Relaxed surfaces of Dy2O3 (R-3m)

Miller indices refer to the conventional cell with roughly a = 3.6 Å, c = 176.1 Å. A slab's termination, or an adsorbate's site, needn't be the most stable one. Unless it was free, the lattice is the bulk crystal's, which may come from another functional.

A (01-18) slab (80 Dy and 120 O atoms), relaxed in r2SCAN with the first 72 atoms held:
200
Lattice="3.6395 0 0 0 59.3089 0 0 0 27.8104" pbc="T T F"
O 1.82 23.098 11.705
Dy 0 16.559 11.83
O 0 46.823 11.918
O 1.82 54.429 11.945
O 0 3.1 12.026
Dy 1.82 25.387 12.033
O 0 32.752 12.026
Dy 1.82 40.134 12.021
O 1.82 11.084 12.108
O 0 18.848 12.158
Dy 0 49.112 12.245
Dy 1.82 57.919 12.445
O 1.82 28.876 12.532
O 1.82 14.974 12.665
Dy 0 22.338 12.658
O 1.82 44.627 12.665
O 0 52.602 12.745
O 1.82 0.9 12.773
O 0 8.875 12.853
Dy 1.82 31.165 12.86
O 0 38.528 12.853
O 0 24.627 12.985
Dy 0 54.892 13.073
Dy 1.82 4.39 13.272
O 1.82 34.654 13.36
O 0 42.418 13.41
Dy 0 13.368 13.496
O 1.82 20.75 13.492
Dy 0 28.116 13.485
O 1.82 50.403 13.491
O 1.82 6.68 13.6
O 0 58.382 13.572
Dy 1.82 36.943 13.687
O 0 30.405 13.813
Dy 0 1.362 13.9
Dy 0 45.913 13.91
O 0 16.873 13.998
Dy 1.82 10.166 14.099
O 1.82 40.44 14.188
O 0 48.203 14.238
Dy 0 19.162 14.326
O 1.82 26.528 14.319
Dy 0 33.894 14.312
O 1.82 56.182 14.319
O 0 4.853 14.4
O 1.82 12.615 14.45
Dy 1.82 42.89 14.539
O 0 36.182 14.64
Dy 0 7.142 14.728
Dy 0 51.693 14.738
O 0 22.651 14.825
Dy 1.82 16.112 14.95
O 1.82 46.376 15.038
O 1.82 2.653 15.146
O 1.82 32.306 15.146
Dy 0 39.687 15.142
O 0 53.983 15.065
O 0 10.637 15.228
Dy 0 24.94 15.153
O 1.82 18.401 15.278
Dy 1.82 48.665 15.365
Dy 0 57.473 15.565
O 0 28.429 15.652
O 0 14.527 15.785
Dy 1.82 21.891 15.778
O 0 44.18 15.785
O 0 0.453 15.893
O 1.82 52.156 15.865
O 1.82 8.428 15.973
Dy 0 30.718 15.98
O 1.82 38.082 15.973
O 1.82 24.18 16.105
O 0 10.003 6.984
O 0 44.384 7.346
Dy 0 46.628 7.505
Dy 1.82 10.813 7.66
O 0 17.894 7.775
O 1.82 51.469 7.895
O 0 6.086 8.043
Dy 1.82 43.531 8.078
O 0 22.322 8.207
Dy 0 34.846 8.162
O 1.82 41.363 8.219
O 0 48.694 8.166
Dy 0 20.119 8.308
O 0 36.906 8.347
Dy 0 8.048 8.427
Dy 0 52.39 8.428
O 1.82 33.541 8.468
O 1.82 57.068 8.493
O 1.82 46.378 8.644
Dy 1.82 17.117 8.721
O 1.82 27.326 8.669
Dy 0 40.215 8.975
Dy 1.82 49.547 8.995
O 1.82 19.483 9.102
Dy 0 26.18 9.078
O 1.82 9.288 9.164
Dy 0 58.41 9.233
O 1.82 12.083 9.366
O 0 29.718 9.402
O 0 1.175 9.516
O 1.82 3.695 9.493
Dy 1.82 22.693 9.526
O 0 54.164 9.483
O 0 15.433 9.66
O 1.82 24.832 9.685
Dy 0 31.8 9.709
Dy 0 4.918 9.856
O 1.82 39.072 10.008
Dy 1.82 55.605 9.964
Dy 1.82 28.836 10.22
O 0 34.902 10.228
O 1.82 43.937 10.201
O 0 51.055 10.253
O 0 7.453 10.447
Dy 1.82 13.952 10.409
O 0 21.13 10.549
Dy 0 37.238 10.473
O 1.82 58.679 10.512
Dy 1.82 1.843 10.61
O 1.82 31.249 10.634
O 1.82 17.373 10.844
Dy 0 10.886 10.91
O 0 41.202 10.921
Dy 1.82 46.292 10.891
O 1.82 48.63 11.004
O 0 26.913 11.139
O 1.82 5.457 11.324
O 0 13.083 11.337
Dy 1.82 34.265 11.313
O 0 56.507 11.296
Dy 1.82 19.659 11.355
O 1.82 36.529 11.443
Dy 0 43.363 11.523
Dy 1.82 7.594 11.633
Dy 1.82 52.268 11.644
Dy 1.82 54.39 16.142
Dy 0 3.95 16.353
O 0 34.342 16.417
Dy 1.82 13.221 16.545
O 1.82 41.522 16.487
O 0 50.06 16.512
O 0 20.311 16.565
Dy 1.82 27.68 16.564
O 0 5.961 16.822
O 1.82 57.87 16.789
Dy 1.82 1.024 16.868
Dy 0 36.726 16.907
O 1.82 15.952 17.125
O 1.82 29.817 17.055
Dy 0 9.844 17.241
O 0 12.267 17.29
Dy 1.82 45.653 17.258
O 1.82 47.955 17.303
Dy 1.82 33.556 17.398
O 0 26.469 17.547
O 0 38.908 17.487
O 0 55.484 17.517
Dy 1.82 18.702 17.637
O 1.82 3.102 17.711
O 1.82 22.305 17.849
O 0 31.886 17.796
Dy 0 42.815 17.815
Dy 1.82 51.075 17.853
Dy 1.82 6.983 18.11
O 1.82 35.816 18.072
Dy 0 15.603 18.184
Dy 1.82 39.998 18.21
O 1.82 43.804 18.31
O 0 46.223 18.322
O 0 17.66 18.372
O 0 52.393 18.368
O 0 8.15 18.489
Dy 1.82 24.412 18.504
Dy 0 48.322 18.591
O 1.82 10.888 18.753
Dy 0 21.411 18.837
Dy 1.82 57.064 18.838
O 1.82 13.801 19.032
O 0 41.066 18.981
O 1.82 0.411 19.104
Dy 1.82 30.885 19.064
O 1.82 20.109 19.213
Dy 0 12.222 19.309
O 1.82 49.568 19.311
O 0 23.646 19.361
Dy 0 54.226 19.369
O 1.82 33.091 19.539
O 0 29.545 19.65
O 1.82 5.548 19.667
Dy 0 27.37 19.652
Dy 1.82 3.589 19.861
O 1.82 26.373 19.918
O 1.82 55.096 19.912
O 0 57.615 19.871
Dy 0 0.453 20.236
Dy 1.82 35.16 20.245
O 0 2.556 20.599
O 0 35.806 21.016

A (10-17) slab (80 Dy and 120 O atoms), relaxed in r2SCAN with the first 89 atoms held:
200
Lattice="3.6395 0 0 -1.8197 59.1692 0 0 0 29.5258" pbc="T T F"
Dy 0 31.91 12.133
Dy 1.82 40.733 12.087
O 0 49.1 12.097
O 0 13.653 12.302
Dy 1.82 55.637 12.337
O 1.82 21.638 12.361
O 0 29.615 12.421
Dy 0 46.805 12.385
O 1.82 3.834 12.473
O 1.82 37.219 12.527
Dy 0 11.197 12.61
O 1.82 53.342 12.625
Dy 1.82 34.925 12.814
O 0 43.302 12.824
Dy 0 26.118 12.859
O 0 7.703 13.048
O 1.82 15.849 13.086
O 0 23.824 13.146
Dy 1.82 49.844 13.063
O 0 57.21 13.199
Dy 0 5.408 13.335
O 1.82 31.428 13.252
O 0 39.403 13.312
O 1.82 47.549 13.351
Dy 1.82 29.133 13.54
O 1.82 11.95 13.575
Dy 0 20.326 13.584
O 0 1.909 13.773
Dy 1.82 44.055 13.788
O 0 18.032 13.872
O 0 51.417 13.925
Dy 1.82 8.446 14.013
O 1.82 25.636 13.978
O 0 33.613 14.037
O 1.82 41.599 14.096
Dy 1.82 58.784 14.061
O 1.82 6.151 14.301
Dy 0 14.519 14.312
Dy 1.82 23.342 14.265
Dy 1.82 38.094 14.535
O 1.82 55.285 14.499
Dy 1.82 2.653 14.739
O 1.82 19.844 14.703
O 0 45.628 14.65
O 0 27.822 14.763
O 1.82 35.799 14.822
Dy 1.82 52.991 14.787
O 0 10.015 14.876
O 1.82 0.358 15.027
Dy 1.82 17.549 14.991
Dy 0 41.124 15.214
O 1.82 49.492 15.225
Dy 1.82 32.302 15.261
O 1.82 14.044 15.43
O 0 22.03 15.488
O 1.82 30.007 15.548
Dy 1.82 47.197 15.512
Dy 0 56.029 15.465
O 0 4.226 15.601
Dy 1.82 11.589 15.738
O 0 37.611 15.654
O 0 53.734 15.752
Dy 0 35.317 15.942
Dy 1.82 26.51 15.986
O 1.82 43.694 15.951
O 1.82 8.094 16.175
O 0 16.24 16.214
Dy 0 50.235 16.191
O 1.82 24.216 16.273
O 1.82 57.602 16.327
O 0 31.82 16.38
O 1.82 39.795 16.44
Dy 1.82 5.8 16.463
O 0 47.941 16.478
O 0 12.341 16.702
Dy 1.82 20.718 16.712
Dy 0 29.525 16.667
O 1.82 2.301 16.901
Dy 0 44.446 16.916
O 1.82 18.424 16.999
Dy 0 8.838 17.141
O 0 26.028 17.105
O 1.82 51.809 17.052
Dy 1.82 0.006 17.188
O 1.82 34.005 17.165
O 0 41.991 17.223
O 0 6.543 17.428
Dy 1.82 14.911 17.439
Dy 0 23.734 17.393
O 0 36.838 7.551
Dy 1.82 37.868 7.844
O 1.82 40.103 8.127
O 1.82 54.416 8.056
O 0 51.014 8.343
O 1.82 34.188 8.557
Dy 1.82 52.197 8.684
O 0 44.849 8.832
O 1.82 48.414 8.832
Dy 0 55.186 8.944
Dy 0 41.024 8.976
O 0 26.983 9.146
O 1.82 29.639 9.215
Dy 0 35.219 9.234
Dy 1.82 46.276 9.211
Dy 1.82 32.051 9.287
Dy 1.82 10.66 9.665
O 0 21.302 9.695
Dy 1.82 26.116 9.706
Dy 0 49.255 9.681
O 1.82 37.19 9.802
O 0 53.247 9.786
O 1.82 7.011 9.91
O 1.82 57.129 9.87
O 0 31.361 10.025
Dy 0 29.044 10.148
O 0 11.497 10.242
O 1.82 2.526 10.254
O 1.82 42.263 10.266
O 0 47.024 10.297
Dy 1.82 4.751 10.363
O 0 15.497 10.45
Dy 1.82 20.086 10.427
O 1.82 17.899 10.599
O 1.82 24.176 10.591
Dy 0 43.838 10.705
Dy 0 7.764 10.816
O 0 40.014 10.791
O 1.82 51.084 10.915
Dy 0 57.928 10.891
O 0 5.472 11.13
Dy 0 22.885 11.119
O 1.82 33.11 11.202
O 0 55.592 11.173
Dy 1.82 14.638 11.276
Dy 0 37.66 11.421
O 1.82 9.555 11.48
O 0 35.457 11.457
O 1.82 45.143 11.523
Dy 0 2.181 11.568
O 0 19.58 11.608
O 1.82 27.194 11.614
Dy 0 17.385 11.669
Dy 0 52.331 11.668
O 0 0.026 11.768
O 0 55.61 17.741
Dy 0 3.354 17.877
O 0 20.163 17.947
O 1.82 28.216 17.897
O 0 36.07 17.907
Dy 0 38.256 17.887
O 1.82 10.449 17.951
O 1.82 46.054 17.972
Dy 0 53.483 17.969
Dy 0 17.932 18.065
O 1.82 22.346 18.294
Dy 1.82 40.994 18.277
O 0 50.173 18.389
O 1.82 59.139 18.375
Dy 0 32.637 18.522
O 1.82 4.534 18.616
O 0 14.439 18.587
O 0 30.379 18.614
Dy 0 47.88 18.727
Dy 1.82 56.881 18.686
Dy 0 11.922 18.888
O 1.82 37.738 18.914
O 1.82 16.73 18.989
Dy 1.82 35.518 19.074
O 0 40.15 19.086
O 0 8.521 19.199
Dy 0 26.989 19.197
O 0 44.148 19.249
Dy 1.82 50.903 19.156
O 1.82 53.118 19.272
O 1.82 32.056 19.623
O 1.82 48.639 19.598
O 0 2.344 19.71
O 0 23.684 19.702
O 0 57.608 19.717
Dy 0 21.29 19.799
Dy 1.82 29.875 19.791
O 0 34.466 19.841
Dy 1.82 44.988 19.835
Dy 0 6.399 19.871
O 1.82 12.975 19.948
O 1.82 25.991 20.007
Dy 1.82 9.364 20.265
O 0 18.596 20.43
O 0 28.697 20.519
Dy 0 0.45 20.615
O 1.82 7.188 20.72
O 0 10.631 20.653
Dy 0 14.358 20.711
Dy 1.82 23.944 20.657
Dy 1.82 3.436 20.846
Dy 1.82 17.531 20.908
O 1.82 21.734 21.007
O 0 4.569 21.192
O 1.82 1.207 21.491
O 1.82 15.471 21.544
